Relaxed structures: Fm-3m MgO(100) on F-43m SiC(110)

3 cells of MgO(100) on 2 of SiC(110), with [011] along [1-10]; the film is strained by +4.0% and −2.0% in the plane and −0.4% along its normal. The learned potential PET-MAD placed the film on the substrate, for up to three pairs of terminations. DFT then relaxed up to 6 Å on each side of the interface, with the rest of the substrate held and the rest of the film rigid, and the same atoms of each slab alone.

The strained slab of Fm-3m MgO(100) alone (27 Mg and 27 O atoms), relaxed in r2SCAN+rVV10:
54
Lattice="3.0762 0 0 0 8.7007 0 0 0 30.24" pbc="T T F"
Mg 1.541 0.239 6.794
O 0.003 1.689 6.752
Mg 1.541 3.139 6.794
O 0.003 4.59 6.752
Mg 1.541 6.04 6.794
O 0.003 7.49 6.752
O 1.541 0.239 8.866
Mg 0.003 1.689 8.858
O 1.541 3.139 8.866
Mg 0.003 4.589 8.858
O 1.541 6.04 8.866
Mg 0.003 7.49 8.858
O 0.003 1.689 10.949
O 0.003 4.589 10.949
O 0.003 7.49 10.949
Mg 1.541 0.239 10.95
Mg 1.541 3.139 10.95
Mg 1.541 6.04 10.95
O 1.541 0.239 13.036
Mg 0.003 1.689 13.036
O 1.541 3.139 13.036
Mg 0.003 4.589 13.036
O 1.541 6.039 13.036
Mg 0.003 7.49 13.036
Mg 1.541 0.239 15.12
O 0.003 1.689 15.12
Mg 1.541 3.139 15.12
O 0.003 4.589 15.12
Mg 1.541 6.039 15.12
O 0.003 7.49 15.12
O 1.541 0.239 17.204
Mg 0.003 1.689 17.204
O 1.541 3.139 17.204
Mg 0.003 4.589 17.204
O 1.541 6.039 17.204
Mg 0.003 7.49 17.204
Mg 1.538 0.238 19.29
O 0.002 1.689 19.273
Mg 1.538 3.139 19.29
O 0.002 4.589 19.273
Mg 1.538 6.039 19.29
O 0.002 7.489 19.273
O 1.539 0.239 21.355
Mg 0.001 1.689 21.372
O 1.539 3.139 21.355
Mg 0.001 4.589 21.372
O 1.539 6.039 21.355
Mg 0.001 7.49 21.372
Mg 1.539 0.239 23.447
Mg 1.539 3.139 23.447
Mg 1.539 6.039 23.447
O 0.002 1.689 23.466
O 0.002 4.589 23.466
O 0.002 7.49 23.466
